Relaxed surfaces of TaS2 (R3m)

Miller indices refer to the conventional cell with roughly a = 3.4 Å, c = 37.4 Å. A slab's termination, or an adsorbate's site, needn't be the most stable one. Unless it was free, the lattice is the bulk crystal's, which may come from another functional.

A (0001) slab with Cl added as an adsorbate (1 Cl, 16 S and 8 Ta atoms), relaxed in r2SCAN with the first 12 atoms held:
25
Lattice="6.6882 0 0 -3.3441 5.7921 0 0 0 23.9892" pbc="T T F"
S 0 0 6.192
S 3.344 0 6.192
S -1.672 2.896 6.192
S 1.672 2.896 6.192
Ta 1.672 0.965 7.724
Ta 5.016 0.965 7.724
Ta 0 3.861 7.724
Ta 3.344 3.861 7.724
S 0 1.931 9.249
S 3.344 1.931 9.249
S -1.672 4.827 9.249
S 1.672 4.827 9.249
S 3.344 0.023 12.4
S 1.692 2.884 12.4
S 4.996 2.884 12.4
S 0 0 12.603
Ta 3.344 1.931 13.978
Ta 0 2.081 13.977
Ta -1.542 4.752 13.977
Ta 1.542 4.752 13.977
S 0 0 15.34
S 3.344 0.018 15.561
S 1.688 2.887 15.561
S 5 2.887 15.561
Cl 0 0 17.378

A (0001) slab with Cl added as an adsorbate (1 Cl, 16 S and 8 Ta atoms, net moment 2.9 μB), relaxed in r2SCAN with the first 12 atoms held:
25
Lattice="6.6882 0 0 -3.3441 5.7921 0 0 0 23.9892" pbc="T T F"
S 0 0 6.19
S 3.344 0 6.19
S -1.672 2.896 6.19
S 1.672 2.896 6.19
Ta 0 1.931 7.735
Ta 3.344 1.931 7.735
Ta -1.672 4.827 7.735
Ta 1.672 4.827 7.735
S 0 0 9.288
S 3.344 0 9.288
S -1.672 2.896 9.288
S 1.672 2.896 9.288
S 0 1.948 12.477
S 3.344 1.931 12.548
S -1.657 4.818 12.477
S 1.657 4.818 12.477
Ta 1.609 0.929 14.03
Ta 5.079 0.929 14.03
Ta 0 3.861 14.032
Ta 3.344 3.934 14.03
S 3.344 0.005 15.545
S 1.677 2.893 15.545
S 5.011 2.893 15.545
S 0 0 15.559
Cl 0 0 17.768

A (0001) slab (4 S and 2 Ta atoms, net moment 0.5 μB), relaxed in r2SCAN+rVV10 with the first 2 atoms held:
6
Lattice="3.3441 0 0 -1.672 2.8961 0 0 0 23.996" pbc="T T F"
S 0 0 10.543
S 0 1.931 13.491
S 0 0 7.446
Ta 0 1.931 8.991
Ta 1.672 0.965 15.013
S 0 0 16.545
